Relaxed structures from a DFT study of interstitial O in a stack of monoclinic HfO2(010) between TiN(001) electrodes with 7.5 more O per nm²

They can include metastable forms and reference structures, such as a clean host or a free molecule. Learned potentials proposed many of the starting structures, and made any amorphous part.

A periodic cell (Hf56N60O129Ti60), relaxed in r2SCAN:
305
Lattice="10.59 0 0 3.6134 10.0883 0 0.1705 -0.6816 30.7804" pbc="T T T"
Ti 3.96 6.001 0.079
N 8.256 7.334 0.132
Ti 12.802 8.471 0.074
Ti 3.309 1.627 0.17
O 10.368 4.031 0.204
N 10.702 8.865 0.238
N 9.582 0.384 0.341
N 1.322 2.085 0.339
N 7.567 3.083 0.326
N 3.669 3.799 0.317
N 9.643 5.259 0.263
N 5.944 5.456 0.271
N 12.469 6.285 0.287
N 4.272 7.981 0.348
N 6.603 9.699 0.346
N 5.337 1.357 0.36
Ti 10.024 4.686 2.148
Ti 8.334 7.213 2.095
Ti 7.7 2.999 2.198
Ti 9.47 0.497 2.319
N 7.416 0.89 2.275
Ti 1.224 2.14 2.34
N 12.136 4.244 2.315
Ti 6.016 5.511 2.342
N 3.924 5.926 2.33
Ti 12.416 6.325 2.282
N 12.76 8.437 2.327
Ti 10.679 8.867 2.273
N 0.945 0.025 2.38
Ti 5.37 1.302 2.357
N 3.299 1.712 2.379
N 9.756 2.571 2.431
N 5.665 3.409 2.415
Ti 3.644 3.824 2.409
N 8.01 5.115 2.425
N 10.376 6.789 2.43
N 6.317 7.587 2.405
Ti 4.254 8.02 2.393
N 8.657 9.269 2.386
Ti 6.618 9.655 2.373
N 10.076 4.678 4.43
Ti 0.915 0.047 4.5
N 9.456 0.466 4.474
Ti 7.404 0.886 4.49
N 5.354 1.301 4.504
Ti 3.304 1.721 4.48
N 1.227 2.157 4.475
Ti 9.737 2.598 4.473
N 7.717 2.996 4.511
Ti 5.69 3.408 4.517
N 3.6 3.831 4.487
Ti 12.098 4.269 4.456
Ti 8.052 5.087 4.496
N 5.986 5.505 4.499
Ti 3.909 5.936 4.489
N 12.431 6.352 4.48
Ti 10.377 6.779 4.466
N 8.35 7.184 4.514
Ti 6.327 7.594 4.529
N 4.236 8.03 4.491
Ti 12.741 8.444 4.461
N 10.706 8.862 4.47
Ti 8.679 9.257 4.5
N 6.607 9.706 4.502
N 0.932 0.053 6.607
Ti 9.443 0.46 6.617
N 3.269 1.75 6.599
Ti 1.214 2.202 6.634
N 9.762 2.589 6.598
N 5.662 3.417 6.641
Ti 3.569 3.847 6.587
N 12.103 4.276 6.573
N 8.053 5.08 6.598
Ti 5.997 5.506 6.643
Ti 4.196 8.025 6.588
N 12.764 8.435 6.568
N 8.664 9.272 6.571
Ti 6.636 9.709 6.642
N 7.397 0.886 6.703
Ti 5.334 1.301 6.667
Ti 7.744 2.984 6.72
N 3.909 5.938 6.651
Ti 12.421 6.349 6.69
N 10.384 6.74 6.671
N 6.308 7.605 6.685
Ti 10.709 8.869 6.72
Ti 8.381 7.165 6.825
Ti 10.078 4.663 6.867
N 9.484 0.364 8.6
N 5.198 1.43 8.619
N 1.225 2.191 8.608
N 3.55 3.911 8.615
N 10.828 8.795 8.621
N 6.587 9.722 8.634
N 7.693 2.994 8.705
N 5.967 5.513 8.697
N 12.448 6.401 8.715
N 8.306 7.058 8.744
N 4.221 8.034 8.656
Ti 0.904 0.072 8.788
N 10.114 4.654 8.803
Ti 5.641 3.404 8.917
Ti 3.928 5.917 8.907
Ti 6.236 7.644 8.924
Ti 7.495 0.822 9.035
Ti 3.167 1.931 9.174
Ti 10.376 6.872 9.308
Ti 12.81 8.38 9.27
Ti 9.7 2.603 9.521
Ti 12.154 4.145 9.485
Ti 7.995 5.086 9.594
Ti 8.332 9.82 9.699
O 6.438 0.335 10.493
O 1.066 0.38 10.534
O 8.653 1.285 10.618
O 2.735 3.037 10.685
O 5.573 3.289 10.697
O 3.746 0.825 10.793
O 10.902 3.08 10.838
O 3.94 5.865 10.836
O 11.319 7.809 10.819
O 6.056 7.925 10.824
O 9.335 6.172 10.877
O 8.623 3.729 10.988
O 11.979 5.292 11.021
O 13.647 8.406 11.018
O 6.912 5.517 11.086
O 8.549 8.591 11.118
Hf 4.814 9.108 11.94
Hf 10.276 4.713 11.99
Hf 5.173 4.761 12.005
Hf 12.866 6.808 12.137
Hf 10.264 9.149 12.055
Hf 7.589 7.062 12.208
Hf 2.983 1.94 12.377
Hf 8.309 2.107 12.395
O 6.806 0.851 13.041
O 1.48 0.759 13.067
O 4.424 3.257 13.279
O 11.371 5.876 13.326
O 6.103 5.97 13.333
O 9.733 3.289 13.433
O 3.481 5.677 13.438
O 11.673 8.345 13.397
O 6.356 8.426 13.395
O 1.829 3.229 13.514
O 7.064 3.348 13.476
O 8.746 5.733 13.463
O 3.678 8.22 13.451
O 9.029 8.276 13.506
O 9.393 0.82 13.613
O 4.121 0.804 13.676
Hf 11.022 1.933 14.425
Hf 5.708 1.962 14.411
Hf 4.921 7.003 14.56
Hf 10.237 6.966 14.559
Hf 3.059 4.198 14.88
Hf 8.351 4.226 14.91
Hf 7.593 9.268 14.898
Hf 12.886 9.259 14.867
O 0.374 0.228 15.58
O 5.684 0.253 15.588
O 4.707 5.306 15.674
O 9.988 5.31 15.709
O 4.292 2.831 15.946
O 1.64 2.83 15.995
O 6.941 2.847 15.97
O 9.588 2.83 15.987
O 3.485 7.881 16.041
O 6.145 7.91 15.965
O 11.449 7.908 15.96
O 8.786 7.883 16.055
O 3.022 0.258 16.347
O 8.321 0.258 16.325
O 12.677 5.336 16.252
O 7.378 5.353 16.275
Hf 5.73 4.231 17.044
Hf 11.024 4.213 17.055
Hf 4.912 9.287 17.062
Hf 10.214 9.288 17.051
Hf 3.038 1.971 17.471
Hf 8.337 1.964 17.472
Hf 7.51 7.018 17.501
Hf 12.8 7.004 17.491
O 1.325 0.913 18.167
O 6.622 0.912 18.168
O 5.806 5.942 18.201
O 11.109 5.936 18.2
O 9.761 3.349 18.519
O 4.467 3.352 18.501
O 3.648 8.4 18.549
O 8.945 8.41 18.548
O 1.823 3.362 18.604
O 7.119 3.364 18.594
O 6.296 8.405 18.594
O 11.595 8.398 18.59
O 9.265 0.901 18.948
O 3.16 5.937 18.923
O 8.456 5.939 18.922
O 3.965 0.916 18.956
Hf 5.69 1.974 19.631
Hf 10.981 1.967 19.637
Hf 4.865 7.015 19.637
Hf 10.162 7.017 19.634
Hf 3.096 4.23 20.069
Hf 8.388 4.231 20.069
Hf 7.568 9.282 20.068
Hf 12.862 9.273 20.073
O 0.381 0.245 20.754
O 5.672 0.258 20.754
O 4.799 5.311 20.785
O 10.095 5.305 20.78
O 1.665 2.84 21.115
O 6.957 2.85 21.112
O 6.134 7.888 21.105
O 11.434 7.882 21.106
O 4.314 2.847 21.166
O 9.606 2.838 21.156
O 3.494 7.897 21.213
O 8.788 7.896 21.181
O 3.023 0.244 21.546
O 8.315 0.251 21.533
O 7.438 5.314 21.502
O 12.749 5.301 21.509
Hf 5.75 4.243 22.215
Hf 11.04 4.228 22.204
Hf 4.92 9.277 22.238
Hf 10.216 9.283 22.224
Hf 3.047 1.963 22.648
Hf 7.52 7.038 22.645
Hf 8.341 1.958 22.654
Hf 12.825 7.009 22.664
O 1.325 0.901 23.364
O 6.619 0.9 23.381
O 11.166 5.898 23.419
O 5.862 5.913 23.454
O 1.816 3.341 23.747
O 7.106 3.345 23.736
O 4.477 3.372 23.678
O 9.765 3.364 23.65
O 6.314 8.415 23.719
O 8.955 8.428 23.704
O 11.614 8.403 23.719
O 3.671 8.41 23.773
O 8.547 5.944 23.995
O 3.968 0.938 24.133
O 9.257 0.904 24.119
O 3.24 5.94 24.061
Hf 5.674 1.992 24.832
Hf 10.963 1.979 24.815
Hf 4.9 7.039 24.84
Hf 10.194 7.035 24.775
Hf 8.313 4.284 25.145
Hf 3.038 4.233 25.169
Hf 7.513 9.314 25.276
Hf 12.848 9.274 25.288
O 10.81 0.353 26.042
O 5.524 0.358 26.101
O 9.54 2.985 26.191
O 9.824 5.521 26.201
O 11.463 7.922 26.203
O 6.127 8.008 26.206
O 8.81 7.971 26.248
O 1.626 2.823 26.311
O 6.908 2.887 26.29
O 4.305 3.03 26.28
O 4.494 5.563 26.299
O 12.474 5.284 26.413
O 7.171 5.367 26.398
O 3.523 7.979 26.456
O 2.855 0.38 26.647
O 8.137 0.306 26.656
Hf 10.234 9.166 27.286
Hf 4.959 9.299 27.353
Hf 10.962 4.212 27.492
Hf 8.342 2.077 27.641
Hf 5.697 4.392 27.586
Hf 8.279 6.549 27.686
Hf 3.186 2.089 27.771
Hf 2.852 6.451 27.753
O 10.062 2.641 28.562
O 4.926 2.799 28.705
O 9.238 5.084 28.708
O 11.677 5.702 28.67
O 9.941 7.539 28.672
O 7.236 3.357 28.84
O 6.714 5.828 28.823
O 0.665 0.345 28.948
O 1.981 3.291 28.896
O 4.107 5.353 28.906
O 7.658 8.169 28.87
O 5.224 8.173 29.025
O 6.369 -0.125 29.091
O 13.012 7.901 29.069
O 3.396 0.738 29.183
O 8.588 0.806 29.216
Ti 10.539 6.301 30.049
Ti 10.228 1.465 30.051
Ti 7.938 4.539 30.221
Ti 8.855 8.683 30.206
Ti 6.415 7.186 30.259
Ti 5.761 2.738 30.464
Ti 4.774 9.33 30.558
Ti 7.529 0.273 30.68
Ti 1.971 3.468 30.762

A periodic cell (Hf56N60O129Ti60), relaxed in r2SCAN:
305
Lattice="10.59 0 0 3.6134 10.0883 0 0.1705 -0.6816 30.7804" pbc="T T T"
Ti 3.91 5.943 0.136
Ti 12.847 8.461 0.099
O 10.293 3.919 0.187
N 10.841 8.857 0.243
Ti 3.326 1.86 0.34
N 7.733 2.988 0.302
N 3.659 3.879 0.324
N 5.968 5.572 0.272
N 9.652 0.373 0.375
N 5.386 1.529 0.354
N 1.371 2.091 0.376
N 12.563 6.284 0.369
N 4.289 8.005 0.388
N 6.564 9.861 0.399
N 9.306 5.997 0.467
Ti 8.429 7.229 1.709
Ti 10.009 4.832 1.982
Ti 9.511 0.487 2.345
N 7.455 0.899 2.298
Ti 5.439 1.333 2.315
Ti 7.766 2.998 2.267
N 12.124 4.288 2.325
Ti 6.091 5.559 2.276
Ti 12.459 6.355 2.322
Ti 10.718 8.902 2.275
N 0.986 0.052 2.421
N 3.347 1.774 2.4
Ti 1.212 2.197 2.384
N 9.798 2.597 2.443
N 5.718 3.463 2.396
Ti 3.702 3.884 2.44
N 3.978 5.96 2.367
N 6.416 7.623 2.357
Ti 4.299 8.054 2.381
N 12.817 8.455 2.363
N 8.713 9.284 2.39
Ti 6.689 9.678 2.35
N 8.055 5.124 2.475
N 10.428 6.829 2.508
Ti 0.971 0.07 4.509
N 9.498 0.491 4.494
Ti 7.442 0.901 4.504
N 5.402 1.33 4.497
Ti 3.364 1.752 4.471
N 1.271 2.186 4.49
Ti 9.774 2.633 4.485
N 7.762 3.021 4.508
Ti 5.745 3.462 4.517
N 3.639 3.868 4.502
Ti 12.114 4.304 4.469
N 10.116 4.708 4.48
Ti 8.112 5.137 4.51
N 6.039 5.536 4.502
Ti 3.965 5.962 4.505
N 12.477 6.378 4.51
Ti 10.406 6.807 4.498
Ti 6.39 7.601 4.532
N 4.29 8.053 4.502
Ti 12.786 8.47 4.49
N 10.749 8.885 4.483
Ti 8.715 9.251 4.499
N 6.657 9.73 4.505
N 8.397 7.208 4.591
N 0.979 0.074 6.619
Ti 9.488 0.486 6.631
N 3.317 1.772 6.593
Ti 1.256 2.224 6.644
N 9.809 2.612 6.612
N 5.704 3.44 6.645
Ti 3.622 3.868 6.593
N 12.144 4.301 6.582
N 8.095 5.104 6.621
Ti 4.246 8.049 6.604
N 12.811 8.458 6.592
N 8.707 9.304 6.578
N 7.439 0.906 6.71
Ti 5.379 1.324 6.68
Ti 7.781 3.009 6.71
Ti 6.038 5.535 6.662
N 3.957 5.962 6.662
Ti 12.467 6.37 6.705
N 10.429 6.763 6.714
N 6.352 7.631 6.696
Ti 10.753 8.898 6.737
Ti 6.684 9.732 6.656
Ti 8.425 7.187 6.838
Ti 10.119 4.687 6.893
N 9.529 0.396 8.612
N 5.243 1.448 8.619
N 1.277 2.208 8.616
N 3.589 3.933 8.62
N 10.875 8.821 8.631
N 6.627 9.743 8.642
N 7.729 3.009 8.708
N 6.009 5.531 8.709
N 12.493 6.413 8.737
N 4.258 8.055 8.666
Ti 0.945 0.093 8.802
N 10.154 4.674 8.825
N 8.34 7.082 8.771
Ti 5.692 3.424 8.918
Ti 3.966 5.937 8.93
Ti 6.28 7.658 8.93
Ti 7.526 0.84 9.046
Ti 3.21 1.967 9.184
Ti 10.392 6.879 9.321
Ti 12.84 8.389 9.271
Ti 9.726 2.615 9.533
Ti 12.186 4.174 9.501
Ti 8.022 5.105 9.613
Ti 8.359 9.839 9.716
O 6.466 0.339 10.502
O 1.119 0.39 10.551
O 8.675 1.295 10.625
O 2.769 3.064 10.695
O 5.61 3.292 10.695
O 3.786 0.859 10.796
O 10.93 3.082 10.849
O 3.969 5.871 10.845
O 11.327 7.813 10.827
O 6.073 7.929 10.829
O 9.354 6.177 10.895
O 8.645 3.732 10.993
O 11.996 5.3 11.039
O 13.658 8.413 11.019
O 6.928 5.515 11.099
O 8.553 8.603 11.125
Hf 4.819 9.099 11.948
Hf 5.185 4.745 12.018
Hf 10.289 4.706 12.006
Hf 10.266 9.147 12.067
Hf 12.865 6.822 12.158
Hf 7.589 7.066 12.218
Hf 2.957 1.933 12.38
Hf 8.294 2.108 12.4
O 6.793 0.848 13.05
O 1.462 0.746 13.083
O 4.404 3.245 13.275
O 11.373 5.873 13.343
O 6.1 5.968 13.34
O 9.716 3.281 13.436
O 3.473 5.666 13.439
O 11.669 8.338 13.398
O 6.346 8.421 13.396
O 1.803 3.224 13.51
O 7.039 3.35 13.467
O 8.741 5.725 13.466
O 3.668 8.208 13.451
O 9.023 8.27 13.508
O 9.371 0.814 13.615
O 4.097 0.796 13.674
Hf 10.999 1.922 14.432
Hf 5.684 1.953 14.412
Hf 4.902 6.987 14.566
Hf 10.218 6.952 14.567
Hf 3.034 4.189 14.881
Hf 8.328 4.218 14.912
Hf 7.572 9.262 14.904
Hf 12.866 9.253 14.877
O 0.348 0.218 15.588
O 5.658 0.244 15.589
O 4.681 5.293 15.676
O 9.961 5.297 15.714
O 4.265 2.819 15.944
O 1.614 2.816 15.993
O 6.916 2.835 15.964
O 9.561 2.818 15.987
O 3.462 7.867 16.041
O 6.123 7.899 15.965
O 8.762 7.868 16.048
O 11.427 7.898 15.96
O 12.65 5.322 16.248
O 2.993 0.245 16.345
O 8.292 0.248 16.321
O 7.347 5.342 16.268
Hf 5.704 4.214 17.047
Hf 10.996 4.194 17.06
Hf 4.886 9.268 17.067
Hf 10.186 9.272 17.053
Hf 8.308 1.949 17.474
Hf 3.009 1.956 17.471
Hf 7.483 7.002 17.5
Hf 12.772 6.987 17.492
O 1.297 0.893 18.169
O 6.593 0.896 18.167
O 5.78 5.923 18.201
O 11.085 5.915 18.196
O 4.437 3.333 18.498
O 9.731 3.324 18.519
O 3.617 8.379 18.548
O 8.91 8.392 18.534
O 1.791 3.341 18.601
O 7.088 3.346 18.59
O 6.262 8.385 18.591
O 11.562 8.382 18.58
O 9.235 0.877 18.942
O 3.132 5.912 18.917
O 8.429 5.909 18.906
O 3.931 0.899 18.951
Hf 10.944 1.938 19.638
Hf 5.656 1.955 19.631
Hf 4.831 6.99 19.638
Hf 10.124 6.992 19.628
Hf 3.064 4.204 20.066
Hf 8.351 4.21 20.072
Hf 12.827 9.249 20.072
Hf 7.526 9.264 20.065
O 5.627 0.238 20.743
O 10.93 0.221 20.758
O 4.759 5.287 20.785
O 10.059 5.276 20.773
O 1.626 2.806 21.112
O 6.917 2.826 21.112
O 6.093 7.868 21.103
O 8.743 7.862 21.135
O 11.4 7.855 21.085
O 4.276 2.825 21.172
O 9.563 2.813 21.165
O 3.458 7.871 21.21
O 2.974 0.222 21.543
O 8.275 0.236 21.519
O 7.384 5.292 21.483
O 12.711 5.263 21.496
Hf 5.71 4.22 22.218
Hf 11 4.188 22.201
Hf 4.879 9.249 22.245
Hf 10.174 9.257 22.198
Hf 2.997 1.94 22.648
Hf 7.482 7.016 22.634
Hf 8.296 1.925 22.661
Hf 12.791 6.969 22.652
O 1.279 0.864 23.386
O 6.567 0.871 23.381
O 11.143 5.85 23.384
O 5.815 5.889 23.449
O 8.909 8.392 23.612
O 7.063 3.314 23.743
O 9.734 3.319 23.675
O 4.426 3.352 23.693
O 6.268 8.384 23.72
O 11.578 8.371 23.666
O 1.771 3.305 23.755
O 3.625 8.373 23.777
O 8.517 5.875 23.939
O 3.901 0.911 24.128
O 9.212 0.87 24.12
O 3.179 5.901 24.075
Hf 10.152 7.011 24.704
Hf 10.917 1.939 24.84
Hf 5.608 1.973 24.821
Hf 4.838 6.997 24.837
Hf 8.294 4.249 25.143
Hf 2.968 4.194 25.198
Hf 12.78 9.234 25.281
Hf 7.406 9.301 25.302
O 8.748 7.867 26.023
O 10.717 0.324 26.084
O 5.388 0.358 26.082
O 11.369 7.933 26.12
O 9.8 5.474 26.16
O 6.017 8 26.201
O 1.553 2.826 26.332
O 6.832 2.865 26.315
O 9.481 2.925 26.258
O 4.226 2.987 26.309
O 4.437 5.522 26.312
O 7.15 5.349 26.361
O 12.411 5.282 26.441
O 3.44 7.933 26.479
O 8.02 0.283 26.607
O 2.734 0.385 26.683
Hf 10.08 9.137 27.205
Hf 4.863 9.257 27.384
Hf 10.92 4.252 27.506
Hf 8.244 2.003 27.624
Hf 5.675 4.414 27.591
Hf 8.23 6.601 27.614
Hf 3.176 2.038 27.82
Hf 2.807 6.399 27.806
O 7.896 8.651 28.124
O 10.019 7.477 28.385
O 6.564 6.023 28.643
O 4.935 2.827 28.737
O 9.837 2.756 28.739
O 9.209 5.118 28.664
O 11.669 5.649 28.792
O 1.924 3.205 28.915
O 7.237 3.362 28.894
O 4.079 5.337 28.946
O 6.367 -0.094 29.046
O 0.714 0.386 28.98
O 13.13 7.9 29.094
O 5.425 8.239 29.085
O 8.62 0.693 29.186
O 3.558 0.703 29.273
Ti 8.325 9.183 29.777
Ti 10.358 6.587 29.952
Ti 8.784 3.898 30.106
Ti 10.229 1.393 30.177
Ti 6.362 6.901 30.283
Ti 5.9 2.884 30.443
N 8.263 7.28 30.505
Ti 7.502 0.228 30.615
Ti 4.904 9.336 30.574
Ti 1.87 3.498 30.769

A periodic cell (Hf56N60O129Ti60), relaxed in r2SCAN:
305
Lattice="10.59 0 0 3.6134 10.0883 0 0.1705 -0.6816 30.7804" pbc="T T T"
Ti 1.608 4.282 0.015
Ti 3.907 5.98 0.067
N 8.253 7.262 0.141
Ti 12.809 8.445 0.083
Ti 3.25 1.649 0.163
O 8.452 3.398 0.226
N 10.146 5.09 0.199
N 9.536 0.365 0.345
N 1.187 2.166 0.314
N 3.582 3.836 0.292
N 5.951 5.404 0.257
N 12.486 6.367 0.263
N 4.268 7.971 0.348
N 10.7 8.819 0.263
N 6.548 9.683 0.334
N 5.228 1.277 0.368
N 7.227 2.711 0.365
Ti 10.016 4.762 2.08
Ti 8.295 7.213 2.173
Ti 9.435 0.461 2.311
N 7.391 0.85 2.34
Ti 5.347 1.286 2.326
Ti 1.144 2.17 2.306
Ti 7.724 2.993 2.26
N 12.08 4.267 2.266
N 8.006 5.117 2.338
Ti 5.979 5.488 2.276
N 3.907 5.923 2.318
Ti 12.421 6.354 2.347
N 12.745 8.444 2.341
Ti 10.649 8.859 2.28
N 0.913 0.034 2.375
N 3.25 1.724 2.356
N 9.747 2.57 2.443
N 5.623 3.415 2.43
Ti 3.608 3.82 2.371
N 10.349 6.787 2.424
N 6.285 7.586 2.396
Ti 4.254 8.017 2.397
N 8.628 9.271 2.382
Ti 6.583 9.675 2.354
Ti 12.067 4.279 4.44
Ti 0.894 0.049 4.495
N 9.433 0.466 4.479
Ti 7.385 0.879 4.491
N 5.328 1.305 4.491
Ti 3.268 1.724 4.464
N 1.204 2.159 4.465
Ti 9.734 2.606 4.477
N 7.693 2.994 4.458
Ti 5.653 3.414 4.494
N 3.569 3.832 4.472
N 10.048 4.681 4.469
Ti 8.031 5.1 4.489
N 5.968 5.503 4.484
Ti 3.897 5.931 4.48
N 12.411 6.355 4.485
Ti 10.351 6.764 4.477
N 8.323 7.186 4.489
Ti 6.296 7.6 4.517
N 4.213 8.03 4.49
Ti 12.719 8.435 4.468
N 10.682 8.859 4.477
Ti 8.643 9.262 4.495
N 6.58 9.708 4.492
N 0.91 0.056 6.603
Ti 9.422 0.456 6.622
N 3.247 1.751 6.586
Ti 1.191 2.208 6.631
N 9.74 2.587 6.591
N 5.639 3.418 6.628
Ti 3.547 3.845 6.582
N 12.083 4.272 6.565
N 8.027 5.08 6.574
Ti 5.97 5.505 6.649
N 3.892 5.935 6.643
Ti 4.183 8.025 6.585
N 12.744 8.441 6.569
N 8.64 9.275 6.567
Ti 6.612 9.718 6.633
N 7.373 0.884 6.7
Ti 5.311 1.302 6.662
Ti 7.714 2.987 6.693
Ti 12.404 6.349 6.662
N 10.36 6.745 6.666
N 6.284 7.605 6.676
Ti 10.682 8.868 6.727
Ti 8.352 7.164 6.812
Ti 10.06 4.663 6.852
N 9.464 0.365 8.599
N 5.179 1.434 8.614
N 1.207 2.191 8.602
N 3.53 3.91 8.608
N 10.806 8.794 8.621
N 6.57 9.721 8.629
N 7.675 2.998 8.693
N 5.948 5.512 8.684
N 12.43 6.399 8.71
N 8.286 7.053 8.732
N 4.205 8.034 8.653
Ti 0.886 0.07 8.785
N 10.094 4.655 8.795
Ti 5.624 3.403 8.912
Ti 3.901 5.921 8.9
Ti 6.219 7.65 8.923
Ti 7.478 0.834 9.029
Ti 3.146 1.93 9.175
Ti 10.364 6.87 9.298
Ti 12.791 8.38 9.269
Ti 9.684 2.609 9.512
Ti 12.136 4.149 9.479
Ti 7.983 5.083 9.589
Ti 8.321 9.819 9.695
O 6.422 0.34 10.488
O 1.047 0.382 10.529
O 8.636 1.292 10.613
O 2.721 3.034 10.683
O 5.558 3.296 10.691
O 3.73 0.82 10.79
O 10.889 3.086 10.83
O 3.928 5.868 10.831
O 11.314 7.81 10.815
O 6.047 7.929 10.821
O 9.325 6.175 10.871
O 8.611 3.733 10.985
O 11.971 5.294 11.017
O 13.639 8.41 11.018
O 6.901 5.524 11.077
O 8.543 8.592 11.114
Hf 4.809 9.114 11.937
Hf 10.268 4.719 11.986
Hf 5.165 4.769 12
Hf 10.261 9.152 12.049
Hf 12.863 6.809 12.134
Hf 7.586 7.063 12.205
Hf 2.991 1.945 12.378
Hf 8.314 2.108 12.396
O 6.809 0.853 13.036
O 1.485 0.765 13.061
O 4.432 3.261 13.278
O 11.369 5.88 13.321
O 6.103 5.972 13.329
O 9.74 3.292 13.43
O 3.483 5.679 13.435
O 6.357 8.429 13.394
O 11.672 8.351 13.395
O 1.837 3.231 13.517
O 7.074 3.346 13.481
O 8.747 5.736 13.462
O 3.68 8.221 13.45
O 9.031 8.277 13.501
O 9.4 0.822 13.613
O 4.127 0.807 13.677
Hf 11.029 1.936 14.426
Hf 5.716 1.964 14.413
Hf 4.927 7.008 14.559
Hf 10.242 6.971 14.557
Hf 3.068 4.199 14.882
Hf 8.361 4.226 14.911
Hf 7.6 9.269 14.897
Hf 12.893 9.26 14.866
O 0.385 0.229 15.578
O 5.695 0.253 15.585
O 4.718 5.308 15.672
O 9.999 5.312 15.706
O 4.303 2.832 15.946
O 1.651 2.832 15.997
O 6.951 2.848 15.973
O 9.599 2.832 15.987
O 3.494 7.883 16.041
O 6.155 7.911 15.965
O 11.458 7.91 15.96
O 8.795 7.885 16.054
O 3.034 0.26 16.348
O 8.332 0.26 16.327
O 12.689 5.339 16.254
O 7.39 5.355 16.277
Hf 5.741 4.234 17.045
Hf 11.036 4.217 17.055
Hf 4.923 9.29 17.062
Hf 10.225 9.291 17.052
Hf 3.051 1.972 17.474
Hf 8.349 1.966 17.475
Hf 7.522 7.019 17.503
Hf 12.812 7.006 17.494
O 1.337 0.916 18.167
O 6.634 0.914 18.168
O 5.82 5.944 18.202
O 11.122 5.939 18.201
O 4.48 3.353 18.501
O 9.775 3.351 18.52
O 3.662 8.403 18.549
O 8.959 8.411 18.549
O 1.837 3.364 18.606
O 7.132 3.366 18.6
O 6.31 8.407 18.595
O 11.608 8.401 18.593
O 3.176 5.939 18.924
O 8.471 5.942 18.927
O 3.98 0.917 18.958
O 9.277 0.905 18.953
Hf 5.705 1.976 19.635
Hf 10.996 1.97 19.64
Hf 4.881 7.018 19.64
Hf 10.178 7.02 19.639
Hf 3.112 4.233 20.07
Hf 8.406 4.232 20.072
Hf 7.586 9.282 20.07
Hf 12.878 9.276 20.075
O 0.399 0.247 20.753
O 5.692 0.258 20.756
O 4.818 5.312 20.788
O 10.114 5.308 20.783
O 1.683 2.843 21.117
O 6.974 2.851 21.12
O 6.154 7.887 21.106
O 11.452 7.885 21.111
O 4.331 2.849 21.162
O 9.623 2.84 21.162
O 3.513 7.899 21.212
O 8.807 7.899 21.186
O 3.041 0.246 21.545
O 8.336 0.252 21.542
O 7.461 5.313 21.509
O 12.766 5.305 21.511
Hf 5.77 4.246 22.217
Hf 11.061 4.23 22.207
Hf 4.939 9.279 22.238
Hf 10.235 9.287 22.232
Hf 3.068 1.963 22.647
Hf 8.356 1.961 22.661
Hf 7.544 7.036 22.651
Hf 12.845 7.017 22.666
O 1.344 0.904 23.363
O 6.636 0.904 23.384
O 11.194 5.895 23.428
O 5.891 5.914 23.458
O 1.838 3.339 23.75
O 4.5 3.371 23.669
O 9.786 3.365 23.658
O 6.337 8.42 23.716
O 8.979 8.422 23.712
O 11.634 8.404 23.731
O 7.125 3.342 23.758
O 3.69 8.417 23.77
O 3.274 5.944 24.049
O 8.576 5.941 24.001
O 3.995 0.938 24.13
O 9.271 0.91 24.131
Hf 5.69 1.996 24.847
Hf 10.98 1.977 24.816
Hf 4.925 7.047 24.835
Hf 10.221 7.026 24.785
Hf 3.069 4.241 25.155
Hf 8.345 4.282 25.156
Hf 7.544 9.318 25.274
Hf 12.867 9.286 25.302
O 10.848 0.346 26.033
O 5.564 0.343 26.095
O 9.554 2.978 26.214
O 9.848 5.518 26.223
O 11.497 7.913 26.215
O 6.164 8.004 26.2
O 1.635 2.82 26.316
O 6.912 2.899 26.33
O 4.31 3.022 26.258
O 4.53 5.566 26.293
O 8.836 7.965 26.259
O 12.507 5.277 26.403
O 7.209 5.366 26.403
O 3.555 7.985 26.446
O 2.887 0.39 26.641
O 8.159 0.313 26.684
Hf 10.26 9.14 27.294
Hf 5.002 9.294 27.344
Hf 11.005 4.189 27.502
Hf 5.733 4.417 27.592
Hf 8.33 2.103 27.681
Hf 2.87 6.467 27.741
Hf 8.301 6.558 27.701
Hf 3.162 2.123 27.766
O 10.079 2.629 28.591
O 11.708 5.73 28.626
O 4.922 2.794 28.666
O 9.936 7.504 28.704
O 9.268 5.065 28.751
O 6.703 5.864 28.787
O 0.595 0.264 28.927
O 1.95 3.323 28.899
O 7.255 3.388 28.948
O 4.108 5.351 28.9
O 7.639 8.172 28.86
O 5.209 8.13 29.01
O 6.308 -0.183 29.1
O 13.015 7.906 29.077
O 3.274 0.763 29.18
O 8.525 0.803 29.225
Ti 10.215 1.399 30.027
Ti 10.663 6.21 30.11
Ti 8.801 8.588 30.218
Ti 8.227 4.604 30.291
Ti 6.372 7.123 30.253
Ti 5.676 2.829 30.418
Ti 4.751 9.277 30.539
Ti 7.468 0.096 30.604
